Relaxed point defects in Lu2SiO5 (C2/c)

Each is one defect in a periodic cell, named by the atoms that it adds and removes. Nearby atoms may have rearranged, and its site needn't be the most stable one. Unless it was free, the lattice is the bulk crystal's, which may come from another functional.

Sn in place of one Lu atom (Lu23O60Si12Sn, charge -1), relaxed in r2SCAN:
96
Lattice="-5.4506 0 8.651 -7.128 9.9612 -0.0065 -7.128 -9.9612 -0.0065" pbc="T T T"
Lu -7.792 -8.346 0.315
Lu -7.843 -1.717 0.31
Lu -7.833 4.922 0.266
O -3.243 3.828 0.461
O -3.224 -2.806 0.582
O -10.335 0.445 0.569
O -7.971 9.288 0.813
O -7.967 -3.958 0.878
O -7.899 2.657 0.851
O -6.611 -6.565 1.186
O -6.628 -0.048 1.213
O -6.701 6.612 1.207
O -2.683 1.441 1.347
Lu -10.045 -4.169 1.431
Lu -2.906 -0.753 1.411
Lu -9.974 2.495 1.393
O -5.22 -4.28 1.51
O -12.327 -1.102 1.476
O -5.196 2.307 1.481
O -9.785 4.732 1.485
O -9.773 -1.931 1.568
Si -3.638 2.737 1.604
Si -10.796 -0.649 1.683
Si -10.785 6.035 1.671
O -13.963 1.266 2.425
Si -13.242 2.705 2.568
Si -6.205 -0.638 2.669
Si -6.243 6.047 2.661
O -11.796 -4.206 2.783
O -7.174 -1.956 2.814
O -4.642 -1.005 2.809
O -11.657 2.467 2.776
O -7.158 4.689 2.787
Lu -6.966 -4.211 2.889
Lu -14.115 -0.842 2.851
Lu -6.906 2.481 2.888
O -10.462 -6.522 3.025
O -10.45 -0.07 3.163
O -10.43 6.509 3.181
O -8.988 2.656 3.428
O -9.041 9.088 3.366
O -9.04 -3.966 3.463
O -13.818 -2.88 3.817
O -6.634 0.454 3.795
O -13.745 3.7 3.764
Lu -9.148 -1.715 4.036
Lu -9.128 4.917 4.014
Sn -9.109 -8.222 4.166
Lu -10.618 -4.911 4.579
Lu -10.536 1.712 4.599
Lu -10.545 8.302 4.596
O -13.18 -0.474 4.849
O -5.991 -3.837 4.855
O -5.904 2.844 4.853
O -10.626 -9.328 5.229
O -10.686 -2.663 5.22
O -10.668 3.956 5.176
O -9.311 0.048 5.485
O -9.503 -6.544 5.594
O -9.358 6.616 5.557
Lu -12.779 -2.478 5.748
Lu -5.609 0.8 5.742
Lu -12.763 4.096 5.711
O -5.409 -1.43 5.836
O -12.488 1.884 5.845
O -7.921 4.286 5.834
O -12.532 -4.711 5.856
O -7.954 -2.343 5.867
Si -13.487 -6.047 5.985
Si -6.393 -2.739 5.984
Si -13.487 0.592 6.029
O -15.029 1.029 6.089
Si -8.971 -6.015 7.039
Si -16.077 -2.717 6.994
Si -8.911 0.624 6.955
O -14.516 -2.335 7.143
O -17.05 -1.405 7.098
O -7.346 0.97 7.101
O -9.879 1.951 7.069
O -14.516 4.266 7.103
O -9.889 -4.678 7.24
Lu -9.688 4.182 7.193
Lu -9.694 -2.481 7.261
Lu -16.821 0.799 7.282
O -13.069 -6.617 7.445
O -12.971 -0.04 7.438
O -13.097 6.639 7.436
O -11.765 3.95 7.738
O -11.773 -9.353 7.755
O -11.782 -2.681 7.774
O -16.534 -3.765 8.146
O -9.414 -0.437 8.082
O -16.52 2.844 8.149
Lu -11.883 -4.918 8.349
Lu -11.81 1.672 8.341
Lu -11.889 8.315 8.341

Sn in place of one Lu atom (Lu23O60Si12Sn, atomic moments summing to 0.8 μB), loosely relaxed in r2SCAN:
96
Lattice="-5.4506 0 8.651 -7.128 9.9612 -0.0065 -7.128 -9.9612 -0.0065" pbc="T T T"
Lu -7.818 -8.335 0.309
Lu -7.836 -1.694 0.288
Lu -7.836 4.936 0.277
O -3.207 -2.831 0.532
O -10.335 0.475 0.555
O -3.246 3.832 0.552
O -7.949 -3.948 0.867
O -7.933 2.68 0.868
O -7.956 9.286 0.864
O -6.59 -6.623 1.174
O -6.62 -0.035 1.194
O -6.611 6.59 1.18
O -2.703 1.405 1.348
Lu -10.034 -4.12 1.404
Lu -2.913 -0.787 1.398
Lu -10.009 2.516 1.416
O -5.208 -4.281 1.516
O -9.789 -1.91 1.539
O -12.337 -1.016 1.498
O -5.221 2.32 1.508
O -9.794 4.733 1.509
Si -3.654 2.695 1.64
Si -10.786 -0.612 1.678
Si -10.773 6.048 1.655
O -14.198 1.355 2.631
Si -13.3 2.722 2.614
Si -6.206 6.024 2.649
Si -6.207 -0.613 2.657
O -11.772 -4.324 2.792
O -7.183 -1.928 2.8
O -4.643 -0.988 2.802
O -11.731 2.38 2.791
O -7.183 4.713 2.792
Lu -6.957 -4.156 2.893
Lu -14.093 -0.822 2.875
Lu -6.943 2.498 2.901
O -10.41 -6.738 3.138
O -10.362 6.606 3.128
O -10.407 -0.045 3.151
O -9.046 -3.978 3.438
O -9.025 2.677 3.442
O -9.055 9.336 3.447
O -13.768 -2.856 3.774
O -6.638 0.468 3.793
O -13.757 3.773 3.77
Lu -9.145 -1.698 4.025
Lu -9.138 4.94 4.026
Sn -9.17 -8.318 4.162
Lu -10.583 -4.931 4.605
Lu -10.556 1.711 4.609
Lu -10.572 8.321 4.602
O -5.938 -3.789 4.844
O -13.117 -0.467 4.85
O -5.938 2.856 4.864
O -10.648 -9.279 5.221
O -10.673 -2.677 5.194
O -10.665 3.973 5.198
O -9.401 -6.593 5.54
O -9.331 0.043 5.502
O -9.333 6.681 5.507
Lu -12.763 -2.492 5.732
Lu -12.753 4.141 5.722
O -7.936 -2.329 5.84
O -5.392 -1.396 5.84
Lu -5.641 0.828 5.751
O -12.526 1.92 5.834
O -7.937 4.319 5.848
O -12.528 -4.712 5.855
O -15.079 1.007 5.909
Si -13.505 -6.028 5.993
Si -6.374 -2.71 5.979
Si -13.506 0.614 5.992
Si -8.94 -6.026 7.001
Si -16.062 -2.701 6.967
Si -8.926 0.614 6.972
O -9.905 -4.709 7.14
O -14.502 -2.318 7.122
O -17.044 -1.392 7.1
O -7.361 0.978 7.118
O -9.902 1.932 7.105
O -14.501 4.298 7.106
Lu -9.68 -2.494 7.23
Lu -9.68 4.15 7.23
Lu -16.822 0.815 7.284
O -13.084 0.036 7.449
O -13.093 6.667 7.435
O -13.098 -6.602 7.457
O -11.771 -9.333 7.765
O -11.769 -2.662 7.757
O -11.766 3.961 7.754
O -16.508 -3.772 8.102
O -9.393 -0.466 8.093
O -16.498 2.854 8.125
Lu -11.872 -4.923 8.348
Lu -11.878 8.323 8.349
Lu -11.859 1.7 8.352

Sn in place of one Lu atom (Lu23O60Si12Sn, charge +1), relaxed in HSE06:
96
Lattice="-5.4506 0 8.651 -7.128 9.9612 -0.0065 -7.128 -9.9612 -0.0065" pbc="T T T"
Lu -7.888 -8.333 0.225
Lu -7.829 -1.695 0.27
Lu -7.836 4.939 0.294
O -3.193 -2.891 0.491
O -10.337 0.483 0.563
O -3.219 3.798 0.63
O -7.93 -3.946 0.868
O -7.964 2.695 0.897
O -7.925 9.313 0.937
O -6.673 -6.726 1.218
O -6.594 -0.038 1.166
O -2.734 1.317 1.233
O -6.522 6.553 1.153
Lu -10.022 -4.118 1.389
Lu -2.912 -0.847 1.385
Lu -10.058 2.514 1.437
O -5.198 -4.316 1.512
O -9.811 -1.909 1.524
O -12.351 -0.948 1.533
O -5.215 2.33 1.568
Si -3.629 2.6 1.644
O -9.805 4.717 1.555
Si -10.768 6.036 1.646
Si -10.783 -0.599 1.683
Si -6.204 -0.586 2.64
Si -6.17 6.013 2.641
Si -13.399 2.746 2.704
O -11.757 -4.422 2.809
O -7.192 -1.89 2.783
O -4.644 -0.968 2.799
O -11.868 2.244 2.8
O -7.205 4.751 2.81
Lu -6.941 -4.092 2.904
Lu -14.066 -0.768 2.925
Lu -6.979 2.526 2.917
O -14.489 1.517 3.01
O -10.379 -0.04 3.145
O -10.328 6.677 3.077
O -10.229 -7.01 3.164
O -9.043 -4 3.415
O -9.08 2.681 3.442
O -9.075 9.509 3.488
O -13.704 -2.806 3.718
O -6.645 0.491 3.769
O -13.709 3.889 3.792
Lu -9.145 -1.693 4.02
Lu -9.157 4.952 4.036
Sn -9.126 -8.403 4.191
Lu -10.543 -4.947 4.617
Lu -10.594 1.695 4.621
Lu -10.592 8.338 4.604
O -5.867 -3.732 4.844
O -13.063 -0.443 4.875
O -5.923 2.876 4.852
O -10.632 -9.241 5.239
O -10.654 -2.713 5.177
O -10.65 3.968 5.233
O -9.25 -6.657 5.456
O -9.37 0.029 5.507
O -9.301 6.735 5.465
Lu -12.739 -2.503 5.719
Lu -5.642 0.847 5.717
O -12.528 -4.709 5.838
O -7.915 -2.328 5.813
O -5.377 -1.364 5.843
O -15.1 0.972 5.84
O -12.565 1.959 5.846
Lu -12.722 4.197 5.751
O -7.941 4.315 5.842
Si -13.507 -6.013 5.974
Si -6.352 -2.68 5.976
Si -13.509 0.636 5.995
Si -8.901 -6.068 6.95
Si -16.04 -2.708 6.948
O -9.92 -4.784 7.018
Si -8.941 0.582 6.97
O -14.487 -2.303 7.098
O -17.047 -1.419 7.127
O -7.38 0.987 7.058
O -9.926 1.883 7.149
O -14.489 4.312 7.118
Lu -9.661 -2.542 7.199
Lu -16.835 0.787 7.312
Lu -9.66 4.096 7.268
O -13.105 -6.593 7.438
O -13.093 6.693 7.434
O -13.144 0.084 7.467
O -11.754 -2.683 7.742
O -11.792 -9.334 7.752
O -11.756 3.964 7.785
O -16.448 -3.818 8.054
O -9.333 -0.538 8.071
O -16.491 2.839 8.081
Lu -11.876 -4.942 8.357
Lu -11.89 1.72 8.378
Lu -11.876 8.328 8.375

Sn in place of one Lu atom (Lu23O60Si12Sn, atomic moments summing to 0.9 μB), relaxed in HSE06:
96
Lattice="-5.4506 0 8.651 -7.128 9.9612 -0.0065 -7.128 -9.9612 -0.0065" pbc="T T T"
Lu -7.814 -8.338 0.312
Lu -7.835 -1.696 0.285
Lu -7.833 4.936 0.269
O -3.212 -2.826 0.539
O -10.344 0.48 0.571
O -3.252 3.835 0.575
O -7.948 -3.944 0.872
O -7.926 2.688 0.877
O -7.953 9.287 0.873
O -6.586 -6.624 1.172
O -6.612 -0.044 1.193
O -6.599 6.58 1.174
O -2.697 1.405 1.338
Lu -10.035 -4.11 1.397
Lu -2.913 -0.781 1.395
Lu -10.007 2.525 1.412
O -5.208 -4.277 1.516
O -9.789 -1.9 1.539
O -12.337 -1.016 1.503
O -5.216 2.317 1.512
O -9.793 4.742 1.505
Si -3.651 2.684 1.647
Si -10.791 -0.609 1.685
Si -10.775 6.05 1.655
O -14.188 1.362 2.624
Si -13.296 2.725 2.61
Si -6.202 6.026 2.646
Si -6.206 -0.613 2.657
O -11.773 -4.328 2.789
O -7.183 -1.922 2.803
O -4.645 -0.987 2.8
O -11.728 2.388 2.789
O -7.182 4.721 2.796
Lu -6.961 -4.155 2.896
Lu -14.097 -0.803 2.886
Lu -6.939 2.507 2.907
O -10.415 -6.767 3.148
O -10.367 6.602 3.127
O -10.417 -0.052 3.159
O -9.052 -3.978 3.428
O -9.025 2.683 3.436
O -9.062 9.354 3.446
O -13.76 -2.848 3.76
O -6.635 0.472 3.783
O -13.751 3.776 3.759
Lu -9.146 -1.701 4.031
Lu -9.14 4.94 4.03
Sn -9.181 -8.324 4.17
Lu -10.581 -4.934 4.598
Lu -10.55 1.715 4.61
Lu -10.569 8.324 4.596
O -5.942 -3.792 4.85
O -13.123 -0.47 4.865
O -5.946 2.851 4.876
O -10.649 -9.271 5.23
O -10.669 -2.686 5.199
O -10.659 3.97 5.207
O -9.388 -6.597 5.533
O -9.323 0.049 5.503
O -9.323 6.692 5.501
Lu -12.761 -2.497 5.724
Lu -5.649 0.823 5.749
Lu -12.751 4.135 5.713
O -12.529 -4.72 5.849
O -7.934 -2.329 5.842
O -5.39 -1.401 5.834
O -12.527 1.914 5.83
O -15.082 1.01 5.905
O -7.938 4.32 5.854
Si -13.509 -6.029 5.996
Si -6.374 -2.711 5.977
Si -13.512 0.617 5.995
Si -8.936 -6.031 6.994
Si -16.058 -2.701 6.962
Si -8.925 0.613 6.973
O -9.906 -4.72 7.132
O -14.502 -2.317 7.118
O -17.044 -1.398 7.1
O -7.363 0.978 7.116
O -9.903 1.924 7.11
O -14.502 4.296 7.099
Lu -9.682 -2.5 7.232
Lu -9.682 4.143 7.241
Lu -16.822 0.807 7.296
O -13.097 6.675 7.432
O -13.108 -6.596 7.46
O -13.1 0.048 7.455
O -11.773 -2.667 7.749
O -11.771 3.954 7.747
O -11.775 -9.338 7.759
O -16.502 -3.775 8.089
O -9.387 -0.473 8.084
O -16.493 2.849 8.113
Lu -11.877 -4.923 8.348
Lu -11.862 1.701 8.356
Lu -11.88 8.324 8.354

Sn in place of one Lu atom (Lu23O60Si12Sn, charge -1), relaxed in HSE06:
96
Lattice="-5.4506 0 8.651 -7.128 9.9612 -0.0065 -7.128 -9.9612 -0.0065" pbc="T T T"
Lu -7.789 -8.345 0.317
Lu -7.836 -1.717 0.308
Lu -7.832 4.924 0.262
O -3.245 3.828 0.48
O -3.233 -2.803 0.591
O -10.346 0.453 0.58
O -7.968 9.294 0.821
O -7.96 -3.953 0.884
O -7.895 2.666 0.861
O -6.616 -6.565 1.189
O -6.617 -0.057 1.215
O -6.687 6.604 1.2
Lu -10.042 -4.162 1.423
Lu -2.906 -0.752 1.408
O -2.677 1.444 1.351
Lu -9.977 2.505 1.387
O -5.223 -4.283 1.512
O -12.329 -1.097 1.476
O -5.19 2.302 1.489
O -9.784 4.74 1.478
O -9.774 -1.921 1.565
Si -3.635 2.732 1.614
Si -10.801 -0.647 1.685
Si -10.79 6.033 1.671
O -13.971 1.271 2.427
Si -13.248 2.707 2.568
Si -6.203 -0.638 2.673
Si -6.237 6.049 2.656
O -11.793 -4.208 2.781
O -7.173 -1.951 2.82
O -4.643 -1.007 2.81
O -11.663 2.474 2.773
O -7.159 4.699 2.792
Lu -6.969 -4.21 2.895
Lu -14.12 -0.837 2.858
Lu -6.905 2.488 2.897
O -10.459 -6.535 3.035
O -10.462 -0.077 3.165
O -10.441 6.497 3.182
O -8.992 2.662 3.422
O -9.046 9.08 3.36
O -9.045 -3.962 3.454
O -13.809 -2.874 3.804
O -6.629 0.457 3.79
O -13.756 3.699 3.76
Lu -9.152 -1.716 4.035
Lu -9.133 4.913 4.018
Sn -9.111 -8.224 4.165
Lu -10.612 -4.91 4.577
Lu -10.532 1.712 4.596
Lu -10.546 8.295 4.59
O -5.999 -3.843 4.863
O -13.187 -0.477 4.857
O -5.907 2.84 4.866
O -10.623 -9.327 5.23
O -10.681 -2.669 5.224
O -10.666 3.948 5.183
O -9.299 0.054 5.484
O -9.487 -6.54 5.587
O -9.348 6.62 5.554
Lu -12.778 -2.481 5.739
Lu -5.605 0.798 5.742
Lu -12.765 4.089 5.708
O -5.41 -1.437 5.83
O -12.488 1.878 5.839
O -7.92 4.285 5.838
O -12.531 -4.717 5.852
O -7.954 -2.343 5.866
Si -13.489 -6.047 5.988
Si -6.397 -2.739 5.981
Si -13.489 0.593 6.029
O -15.027 1.038 6.081
Si -8.967 -6.016 7.033
Si -16.074 -2.717 6.99
Si -8.905 0.623 6.955
O -14.516 -2.332 7.14
O -17.051 -1.411 7.095
O -7.343 0.969 7.101
O -9.878 1.941 7.075
O -14.517 4.268 7.099
O -9.887 -4.684 7.239
Lu -9.686 4.173 7.201
Lu -9.693 -2.485 7.265
Lu -16.818 0.794 7.28
O -13.077 -6.609 7.448
O -12.978 -0.03 7.439
O -13.106 6.648 7.434
O -11.768 3.947 7.732
O -11.774 -9.352 7.752
O -11.783 -2.685 7.765
O -16.526 -3.768 8.135
O -9.403 -0.443 8.073
O -16.518 2.844 8.137
Lu -11.885 -4.917 8.348
Lu -11.813 1.674 8.345
Lu -11.895 8.32 8.341

As in place of one Si atom (AsLu24O60Si11, charge -1), loosely relaxed in r2SCAN:
96
Lattice="-5.4506 0 8.651 -7.128 9.9612 -0.0065 -7.128 -9.9612 -0.0065" pbc="T T T"
Lu -7.895 -8.227 0.329
Lu -7.893 -1.622 0.267
Lu -7.842 4.934 0.267
O -3.189 -2.885 0.521
O -3.265 3.756 0.507
O -10.325 0.452 0.55
O -7.981 -3.729 0.783
O -7.96 2.682 0.879
O -7.949 9.296 0.875
O -6.645 -0.013 1.22
O -6.606 6.59 1.155
O -7.537 -6.145 1.403
Lu -9.979 -4.195 1.38
Lu -2.887 -0.848 1.433
Lu -10.045 2.478 1.445
O -5.215 -4.347 1.455
O -9.84 -1.968 1.453
O -12.334 -0.979 1.527
O -2.707 1.377 1.52
O -5.235 2.317 1.51
O -9.804 4.697 1.556
Si -10.788 6.011 1.648
Si -10.759 -0.639 1.686
Si -3.677 2.694 1.662
As -13.131 2.773 2.248
O -14.33 1.444 2.649
Si -6.194 6.045 2.631
Si -6.217 -0.626 2.67
O -11.762 -4.304 2.764
Lu -7.015 -4.285 2.802
O -7.168 -1.953 2.807
O -4.642 -0.976 2.8
O -7.172 4.73 2.801
Lu -14.056 -0.748 2.884
Lu -6.945 2.484 2.901
O -11.623 2.025 2.959
O -10.423 -6.698 3.127
O -10.394 6.607 3.11
O -10.261 -0.145 3.152
O -9.052 -3.993 3.427
O -9 2.668 3.467
O -9.02 9.343 3.451
O -13.748 -2.812 3.74
O -13.481 3.744 3.695
O -6.642 0.458 3.814
Lu -9.123 -8.306 3.995
Lu -9.085 -1.763 4.036
Lu -9.138 4.933 4.017
Lu -10.587 -4.945 4.593
Lu -10.563 8.36 4.602
Lu -10.487 1.655 4.678
O -5.989 -3.813 4.812
O -5.908 2.858 4.829
O -13.049 -0.427 4.852
O -10.654 -9.292 5.207
O -10.656 -2.71 5.19
O -10.64 3.962 5.209
O -9.298 -6.561 5.476
O -9.334 6.683 5.477
O -9.313 -0.044 5.578
Lu -12.744 -2.466 5.708
Lu -12.729 4.14 5.696
O -12.551 -4.691 5.832
O -5.402 -1.398 5.824
Lu -5.613 0.837 5.768
O -15.059 1.034 5.814
O -7.927 -2.359 5.886
O -12.488 1.937 5.91
O -7.924 4.283 5.855
Si -13.483 -6.035 5.958
Si -6.36 -2.735 5.965
Si -13.499 0.651 5.982
Si -16.054 -2.709 6.941
Si -8.926 -6.013 6.965
Si -8.92 0.579 7.025
O -9.945 -4.733 7.133
O -14.505 -2.283 7.051
O -17.05 -1.406 7.095
O -9.901 1.894 7.134
O -14.493 4.35 7.098
Lu -9.692 -2.509 7.232
Lu -16.803 0.812 7.235
O -7.367 0.997 7.166
Lu -9.686 4.131 7.221
O -13.003 -6.634 7.395
O -13.029 6.659 7.415
O -13.131 0.075 7.454
O -11.779 -2.606 7.723
O -11.77 -9.287 7.791
O -11.763 3.956 7.768
O -16.453 -3.809 8.066
O -16.439 2.832 8.076
O -9.365 -0.49 8.161
Lu -11.989 -4.853 8.357
Lu -11.886 1.71 8.352
Lu -11.871 8.35 8.359

As in place of one Si atom (AsLu24O60Si11, charge -3), loosely relaxed in r2SCAN:
96
Lattice="-5.4506 0 8.651 -7.128 9.9612 -0.0065 -7.128 -9.9612 -0.0065" pbc="T T T"
Lu -7.816 4.918 0.192
Lu -7.836 -1.725 0.304
Lu -7.655 -8.286 0.503
O -3.174 -2.727 0.536
O -10.346 0.499 0.509
O -3.359 3.88 0.486
O -8.012 -3.982 0.843
O -7.895 9.278 0.82
O -7.902 2.671 0.889
O -6.626 -0.057 1.207
O -6.586 6.528 1.161
O -6.525 -6.406 1.334
O -9.811 -1.929 1.344
O -2.669 1.482 1.349
Lu -10.105 -4.098 1.368
Lu -2.838 -0.726 1.423
Lu -10.024 2.516 1.438
O -9.69 4.85 1.387
O -5.222 -4.076 1.454
O -12.3 -1.034 1.516
O -5.211 2.313 1.539
Si -10.743 -0.609 1.626
Si -3.654 2.747 1.612
Si -10.747 6.104 1.619
O -14.488 1.333 2.643
As -12.242 3.527 2.556
Si -6.202 -0.665 2.66
Si -6.229 6.021 2.661
O -11.789 -4.303 2.826
O -7.178 -1.984 2.78
O -4.627 -0.994 2.777
O -11.736 1.807 2.838
Lu -7.089 -4.433 2.907
Lu -14.064 -0.686 2.879
Lu -6.937 2.474 2.925
O -7.165 4.688 2.854
O -10.352 -6.61 3.058
O -10.224 -0.17 3.11
O -10.381 6.551 3.136
O -9.134 -3.876 3.375
O -9.004 9.155 3.374
O -9.013 2.663 3.452
O -13.788 -2.847 3.763
O -6.635 0.42 3.802
Lu -8.822 -7.941 4.034
Lu -9.162 4.927 4.003
Lu -9.061 -1.751 4.056
O -7.613 -6.125 4.244
Lu -10.546 -4.946 4.603
Lu -10.519 1.619 4.615
Lu -10.522 8.381 4.57
O -5.991 -3.864 4.822
O -13.062 -0.515 4.895
O -5.97 2.809 4.925
O -10.702 3.907 5.125
O -10.627 -9.319 5.156
O -10.657 -2.69 5.217
Lu -12.96 3.978 5.505
O -9.371 6.644 5.515
O -9.308 -0.004 5.568
Lu -12.764 -2.545 5.701
O -9.727 -6.692 5.767
O -12.511 -4.752 5.846
O -5.382 -1.444 5.809
Lu -5.568 0.787 5.769
O -7.915 -2.37 5.886
O -14.991 1.068 5.855
O -12.436 1.84 5.871
O -7.937 4.313 5.871
Si -13.509 -6.054 6.046
Si -6.346 -2.768 5.964
Si -13.465 0.58 6.014
Si -16.073 -2.69 6.947
Si -8.878 0.643 7.012
Si -9.014 -6.011 7.067
O -14.496 -2.378 7.091
O -16.991 -1.338 7.052
Lu -16.811 0.926 7.136
O -7.312 0.962 7.147
O -9.851 1.965 7.109
O -14.552 4.25 7.081
Lu -9.776 4.194 7.149
O -9.866 -4.627 7.224
Lu -9.686 -2.42 7.254
O -13.042 6.659 7.429
O -13.1 -6.561 7.539
O -13.11 0.027 7.496
O -11.783 -2.643 7.731
O -11.816 3.891 7.669
O -11.713 -9.306 7.785
O -16.602 -3.729 8.081
O -9.415 -0.399 8.142
O -16.518 2.884 8.218
Lu -11.867 -4.867 8.356
Lu -11.838 1.695 8.351
Lu -11.816 8.323 8.355

As in place of one Si atom (AsLu24O60Si11, charge -2, atomic moments summing to 0.6 μB), loosely relaxed in r2SCAN:
96
Lattice="-5.4506 0 8.651 -7.128 9.9612 -0.0065 -7.128 -9.9612 -0.0065" pbc="T T T"
Lu -7.836 4.939 0.217
Lu -7.818 -1.751 0.31
Lu -7.706 -8.269 0.382
O -3.144 -2.799 0.54
O -10.261 0.466 0.457
O -3.295 3.855 0.517
O -7.987 -3.981 0.842
O -7.861 2.675 0.866
O -7.874 9.328 0.869
O -6.582 -0.083 1.188
O -6.612 6.569 1.169
O -6.722 -6.485 1.335
Lu -9.954 2.506 1.34
Lu -10.076 -4.105 1.379
O -9.792 -1.937 1.374
Lu -2.83 -0.75 1.416
O -5.202 -4.176 1.496
O -12.282 -1.003 1.476
O -2.609 1.476 1.468
O -5.189 2.298 1.538
O -9.805 4.74 1.505
Si -10.718 -0.601 1.598
Si -3.64 2.74 1.647
Si -10.759 6.084 1.657
O -11.625 1.895 2.495
Si -6.172 -0.67 2.65
O -14.25 1.444 2.712
Si -6.224 6.04 2.657
O -11.788 -4.295 2.804
O -7.136 -1.995 2.786
O -4.591 -0.986 2.784
O -7.183 4.719 2.839
Lu -7.037 -4.394 2.877
Lu -14.009 -0.729 2.884
Lu -6.933 2.482 2.911
As -13.074 2.897 3.031
O -10.395 -6.631 3.11
O -10.24 -0.151 3.091
O -10.322 6.62 3.128
O -9.104 -3.879 3.388
O -9.024 2.653 3.417
O -8.956 9.361 3.412
O -13.757 -2.803 3.755
O -6.624 0.422 3.777
Lu -8.956 -8.087 4.036
Lu -9.06 -1.731 4.037
Lu -9.174 4.911 4.015
O -7.6 -6.22 4.083
Lu -10.604 1.64 4.491
Lu -10.547 -4.931 4.593
Lu -10.472 8.409 4.581
O -6.01 -3.907 4.848
O -13.013 -0.455 4.877
O -5.967 2.811 4.888
O -10.704 3.898 5.144
O -10.618 -9.295 5.164
O -10.638 -2.658 5.219
O -9.334 0.092 5.532
O -9.349 6.656 5.502
Lu -12.898 3.95 5.592
O -9.658 -6.703 5.708
Lu -12.735 -2.521 5.726
Lu -5.581 0.784 5.732
O -12.523 -4.733 5.789
O -5.349 -1.462 5.778
O -7.904 -2.324 5.863
O -14.974 1.076 5.871
O -7.94 4.304 5.86
Si -13.502 -6.041 6
Si -6.346 -2.766 5.955
Si -13.451 0.576 6.054
O -12.375 1.809 6.058
Si -16.06 -2.707 6.948
Si -9.022 -6.03 7.043
O -16.989 -1.353 7.05
Si -8.881 0.659 6.996
O -14.484 -2.4 7.092
O -7.304 0.974 7.14
O -14.561 4.226 7.11
O -9.887 -4.654 7.173
Lu -9.666 -2.46 7.249
Lu -16.801 0.896 7.162
O -9.821 1.974 7.231
Lu -9.752 4.168 7.186
O -13.08 6.687 7.442
O -13.062 -6.576 7.474
O -13.117 -0.056 7.505
O -11.754 -2.685 7.747
O -11.818 3.963 7.685
O -11.727 -9.32 7.753
O -16.582 -3.745 8.084
O -9.346 -0.436 8.118
O -16.59 2.896 8.208
Lu -11.825 8.334 8.345
Lu -11.846 -4.926 8.405
Lu -11.816 1.656 8.351

As in place of one Si atom (AsLu24O60Si11, atomic moments summing to 0.8 μB), loosely relaxed in r2SCAN:
96
Lattice="-5.4506 0 8.651 -7.128 9.9612 -0.0065 -7.128 -9.9612 -0.0065" pbc="T T T"
Lu -7.909 -8.313 0.27
Lu -7.876 -1.644 0.269
Lu -7.828 4.944 0.284
O -3.22 -2.877 0.523
O -10.311 0.457 0.533
O -3.207 3.775 0.518
O -7.975 -3.809 0.811
O -7.926 2.682 0.866
O -7.957 9.307 0.861
O -6.631 -0.017 1.203
O -6.608 6.614 1.177
O -7.314 -6.285 1.329
Lu -10.02 -4.147 1.392
Lu -2.904 -0.842 1.42
Lu -9.986 2.484 1.411
O -5.21 -4.398 1.468
O -9.819 -1.937 1.509
O -12.336 -0.962 1.51
O -2.695 1.377 1.516
O -5.21 2.334 1.501
O -9.783 4.702 1.538
Si -10.788 5.999 1.644
Si -10.768 -0.611 1.677
Si -3.65 2.704 1.659
As -13.251 2.769 2.407
Si -6.197 6.037 2.642
Si -6.213 -0.617 2.658
O -14.339 1.402 2.7
O -11.766 -4.31 2.779
Lu -6.987 -4.199 2.837
O -7.174 -1.941 2.796
O -4.646 -0.987 2.798
O -7.173 4.723 2.783
Lu -14.075 -0.82 2.878
O -11.638 2.184 2.886
Lu -6.93 2.492 2.893
O -10.386 -6.693 3.125
O -10.321 -0.076 3.146
O -10.405 6.589 3.112
O -9.04 -3.997 3.421
O -9.033 9.32 3.44
O -9.003 2.666 3.453
O -13.76 -2.84 3.767
O -6.638 0.464 3.799
O -13.65 3.75 3.786
Lu -9.15 -8.333 4.028
Lu -9.118 -1.731 4.02
Lu -9.134 4.936 4.016
Lu -10.572 -4.945 4.603
Lu -10.57 8.34 4.603
Lu -10.505 1.677 4.667
O -5.959 -3.8 4.815
O -13.066 -0.434 4.831
O -5.897 2.866 4.825
O -10.662 -9.315 5.207
O -10.66 -2.692 5.183
O -10.643 3.961 5.202
O -9.338 -6.598 5.515
O -9.325 -0.018 5.542
O -9.335 6.681 5.49
Lu -12.744 -2.464 5.715
Lu -5.615 0.831 5.749
Lu -12.725 4.159 5.748
O -12.537 -4.691 5.849
O -5.399 -1.398 5.843
O -15.06 1.021 5.831
O -7.919 4.287 5.838
O -7.93 -2.349 5.856
O -12.498 1.94 5.875
Si -13.48 -6.032 5.959
Si -6.366 -2.726 5.964
Si -13.497 0.642 5.974
Si -16.054 -2.705 6.949
Si -8.94 -6.026 6.988
Si -8.926 0.586 6.994
O -9.926 -4.717 7.119
O -14.501 -2.293 7.076
O -17.047 -1.401 7.102
O -7.369 0.987 7.132
O -9.896 1.908 7.107
O -14.502 4.308 7.13
Lu -9.678 -2.502 7.217
Lu -16.804 0.82 7.233
Lu -9.665 4.137 7.222
O -13.032 -6.631 7.404
O -13.097 0.055 7.436
O -13.049 6.646 7.411
O -11.77 -2.626 7.739
O -11.766 -9.292 7.786
O -11.746 3.969 7.773
O -16.47 -3.796 8.08
O -9.372 -0.478 8.133
O -16.502 2.852 8.121
Lu -11.944 -4.848 8.303
Lu -11.861 1.703 8.342
Lu -11.875 8.347 8.347
